Relaxed point defects in SnO2 (P42/mnm)

Each is one defect in a periodic cell, named by the atoms that it adds and removes. Nearby atoms may have rearranged, and its site needn't be the most stable one. Unless it was free, the lattice is the bulk crystal's, which may come from another functional.

One interstitial O atom (O49Sn24, charge +2), loosely relaxed in r2SCAN:
73
Lattice="9.52 0 0 0 9.52 0 0 0 9.6024" pbc="T T T"
Sn 4.898 0.101 0.018
O 1.298 1.627 0.012
O 8.084 3.287 0.006
O 1.484 6.181 0.015
O 6.238 6.204 -0.001
O 3.182 8.125 0.177
O 2.192 9.173 0.631
O 1.07 8.517 1.416
O 8.628 0.887 1.604
O 3.984 1.064 1.595
Sn 2.414 2.437 1.597
Sn 7.158 2.377 1.619
O 5.718 3.814 1.603
O 0.987 3.924 1.629
O 3.936 5.624 1.607
O 8.622 5.697 1.596
Sn 7.151 7.131 1.592
O 5.667 8.572 1.593
Sn 2.379 6.793 1.721
O 3.257 8.032 3.138
Sn 9.499 0.076 3.248
O 1.499 1.427 3.156
O 6.246 1.411 3.203
O 3.315 3.33 3.218
O 8.061 3.267 3.212
Sn 4.835 4.723 3.233
Sn 9.467 4.729 3.224
O 6.245 6.225 3.199
O 8.14 8.069 3.16
Sn 4.739 9.507 3.2
O 1.38 6.201 3.305
O 3.812 0.9 4.801
O 8.594 0.948 4.824
Sn 2.392 2.392 4.805
Sn 7.102 2.356 4.816
O 0.902 3.803 4.8
O 5.688 3.831 4.836
O 3.849 5.711 4.78
O 8.566 5.68 4.803
Sn 2.408 7.176 4.818
Sn 7.151 7.165 4.797
O 0.944 8.62 4.77
O 5.656 8.582 4.803
Sn 4.734 0 6.422
O 1.482 1.447 6.405
O 6.178 1.454 6.425
O 3.313 3.323 6.411
O 8.046 3.322 6.375
Sn 4.737 4.807 6.404
Sn 9.502 4.756 6.385
O 1.433 6.215 6.363
O 6.209 6.235 6.398
O 3.267 8.078 6.448
O 8.064 8.084 6.399
Sn 0.027 9.515 6.376
O 8.567 0.972 7.895
Sn 2.371 2.406 8.001
Sn 7.149 2.442 7.965
O 0.933 3.871 7.982
O 5.682 3.854 7.978
O 8.616 5.7 8.007
Sn 2.286 7.088 7.966
Sn 7.14 7.13 7.992
O 0.891 8.598 8.014
O 5.633 8.562 8.038
O 3.795 0.892 8.075
O 3.844 5.756 8.052
Sn 9.381 0.11 9.491
O 6.344 1.462 9.58
O 3.32 3.324 9.586
Sn 4.817 4.728 9.588
Sn 9.509 4.73 9.6
O 8.049 8.099 9.595

One interstitial O atom (O49Sn24, charge +1, atomic moments summing to 0.9 μB), loosely relaxed in r2SCAN:
73
Lattice="9.52 0 0 0 9.52 0 0 0 9.6024" pbc="T T T"
O 1.489 6.246 0.022
O 8.1 8.11 0
O 1.462 8.975 1.139
O 3.855 0.942 1.571
O 8.651 0.899 1.591
Sn 2.4 2.398 1.572
Sn 7.183 2.387 1.59
O 0.949 3.849 1.592
O 5.729 3.815 1.589
O 3.932 5.619 1.586
O 8.623 5.702 1.606
Sn 2.525 6.996 1.613
Sn 7.165 7.149 1.602
O 5.698 8.597 1.583
O 0.623 8.134 1.967
Sn 4.785 0.018 3.183
O 1.453 1.436 3.168
O 6.253 1.454 3.19
O 3.322 3.3 3.184
O 8.094 3.293 3.196
Sn 0.017 4.749 3.202
Sn 4.811 4.727 3.204
O 1.558 6.118 3.216
O 6.236 6.207 3.193
O 3.308 8.073 3.157
O 8 8.131 3.237
Sn 9.442 0.082 3.297
O 3.836 0.928 4.772
Sn 2.389 2.384 4.777
Sn 7.129 2.419 4.805
O 0.928 3.824 4.8
O 5.691 3.847 4.81
O 3.868 5.711 4.776
O 8.616 5.715 4.78
Sn 7.119 7.134 4.813
Sn 2.408 7.161 4.79
O 0.921 8.598 4.79
O 5.667 8.593 4.798
O 8.58 0.98 4.861
Sn 0.03 0 6.386
Sn 4.76 0.026 6.391
O 1.477 1.46 6.383
O 6.199 1.484 6.392
O 3.326 3.325 6.37
O 8.061 3.359 6.388
Sn 0.01 4.791 6.389
Sn 4.751 4.8 6.392
O 1.47 6.233 6.38
O 6.223 6.223 6.417
O 3.311 8.086 6.397
O 8.073 8.082 6.395
O 8.565 0.978 7.905
O 3.834 0.93 8.006
Sn 2.407 2.423 7.967
Sn 7.136 2.433 7.973
O 0.957 3.884 7.982
O 5.691 3.853 7.97
O 3.838 5.702 8.012
O 8.626 5.718 8.008
Sn 2.374 7.152 7.981
Sn 7.168 7.159 8.003
O 0.932 8.622 7.988
O 5.695 8.602 7.992
Sn 9.448 0.125 9.475
O 1.401 1.569 9.543
Sn 4.813 0.042 9.589
O 6.274 1.464 9.586
O 3.342 3.316 9.579
O 8.103 3.308 9.586
Sn 4.819 4.739 9.577
Sn 0.027 4.777 9.597
O 6.249 6.224 9.597
O 3.39 8.025 9.589

One interstitial O atom (O97Sn48), loosely relaxed in r2SCAN:
145
Lattice="-9.52 -9.52 0 9.52 -9.52 0 0 -9.52 9.6024" pbc="T T T"
Sn 4.772 -14.267 0.004
O -3.296 -12.835 0
O 1.456 -12.826 0.002
O 6.234 -12.808 0.009
O -1.458 -10.974 0.006
O 3.307 -10.975 -0.001
O 8.088 -10.945 0.002
Sn -0.003 -9.518 0.011
O -3.304 -8.063 0
O 1.457 -8.068 0.001
O -6.202 -6.203 0.002
O -1.458 -6.206 0.002
Sn -0.004 -4.749 0.006
O 1.452 -3.284 0.014
O -8.091 -10.078 1.165
O -0.9 -18.139 1.6
Sn -2.372 -16.667 1.6
Sn 2.36 -16.674 1.584
O -3.819 -15.219 1.6
O 0.924 -15.201 1.606
O -5.641 -13.397 1.599
O -0.925 -13.362 1.598
O 3.834 -13.354 1.6
Sn -7.068 -11.97 1.599
Sn -2.377 -11.906 1.603
Sn 2.381 -11.9 1.6
Sn 7.156 -11.878 1.617
O -3.826 -10.442 1.611
O 0.926 -10.444 1.6
O 5.684 -10.442 1.594
O -5.685 -8.593 1.579
O -0.929 -8.59 1.6
O 3.844 -8.594 1.602
Sn -2.383 -7.135 1.6
Sn 2.388 -7.142 1.597
O -3.835 -5.684 1.6
O 0.924 -5.693 1.589
O -0.928 -3.836 1.622
O 0.551 -20.469 2.038
O -3.286 -17.594 3.208
O 1.426 -17.605 3.198
O -1.443 -15.753 3.204
O 3.289 -15.753 3.192
O -6.204 -15.742 3.2
Sn -4.747 -14.294 3.21
Sn 0.001 -14.279 3.202
Sn 4.748 -14.292 3.196
O -7.93 -12.976 3.226
O -3.297 -12.832 3.203
O 1.456 -12.825 3.2
O 6.203 -12.837 3.198
O -6.233 -10.973 3.186
O -1.451 -10.976 3.2
O 3.307 -10.975 3.198
Sn -4.769 -9.514 3.194
Sn -0.001 -9.515 3.189
Sn 4.768 -9.525 3.204
O -3.313 -8.06 3.197
O 1.455 -8.06 3.194
O -1.454 -6.216 3.2
Sn 0.017 -4.774 3.206
O -1.588 -20.423 3.267
Sn -0.09 -18.991 3.297
O -0.914 -22.854 4.787
O 0.904 -19.966 4.839
O -5.684 -18.106 4.796
O 3.819 -18.125 4.794
Sn 2.363 -16.674 4.796
Sn 7.135 -16.657 4.796
Sn -2.395 -16.639 4.816
O -3.828 -15.194 4.811
O 0.92 -15.209 4.804
O 5.673 -15.209 4.798
O -0.925 -13.355 4.802
O 3.826 -13.362 4.795
O -5.652 -13.334 4.808
Sn -7.149 -11.904 4.797
Sn -2.379 -11.895 4.801
Sn 2.384 -11.901 4.799
Sn 7.099 -11.919 4.82
O 5.651 -10.454 4.823
O -3.842 -10.445 4.792
O 0.933 -10.444 4.776
O -0.926 -8.591 4.786
Sn 2.381 -7.135 4.796
O 0.907 -5.706 4.815
O -0.947 -18.083 4.879
Sn -0.012 -23.785 6.396
O 1.455 -22.341 6.403
O -1.464 -20.505 6.409
O 3.302 -20.495 6.399
Sn -0.001 -19.059 6.441
Sn -4.774 -19.027 6.406
Sn 4.756 -19.042 6.397
O -3.323 -17.565 6.41
O 1.447 -17.591 6.41
O 6.2 -17.578 6.389
O -6.197 -15.72 6.387
O -1.461 -15.718 6.413
O 3.296 -15.749 6.392
O 8.047 -15.716 6.392
Sn -4.75 -14.258 6.408
Sn 0.003 -14.274 6.406
Sn 4.738 -14.289 6.395
O -3.29 -12.814 6.411
O 1.456 -12.82 6.404
O 6.201 -12.842 6.417
O -1.447 -10.966 6.394
O 3.303 -10.975 6.399
Sn 0.02 -9.518 6.362
O 1.466 -8.055 6.393
O 8.567 -18.091 7.925
O 0.934 -24.69 7.979
O -0.933 -22.875 8.007
O 3.843 -22.865 8.008
Sn -2.383 -21.419 8.007
Sn 2.382 -21.422 8.004
O 0.925 -19.972 8.026
O 5.69 -19.959 7.998
O -3.813 -19.946 7.987
O -5.705 -18.124 8.015
O -0.928 -18.113 8.017
O 3.836 -18.114 8
Sn -2.382 -16.654 8.006
Sn 2.376 -16.66 8.002
Sn -7.121 -16.619 7.983
Sn 7.121 -16.645 7.986
O -3.829 -15.191 8.005
O 0.927 -15.196 8.01
O 5.676 -15.211 7.991
O 3.815 -13.388 7.995
O -0.914 -13.339 8.009
Sn -2.365 -11.883 8.007
Sn 2.386 -11.89 8.005
O 0.929 -10.421 7.964
O 1.385 -26.972 9.538
Sn 9.474 -18.95 9.507
O -1.445 -25.272 9.594
Sn 0.006 -23.807 9.598
O -6.064 -20.626 9.576
Sn -4.745 -19.055 9.596
Sn 4.761 -19.04 9.601
O 6.234 -17.596 9.598
O 3.314 -15.742 9.6
Sn 4.777 -14.293 9.592
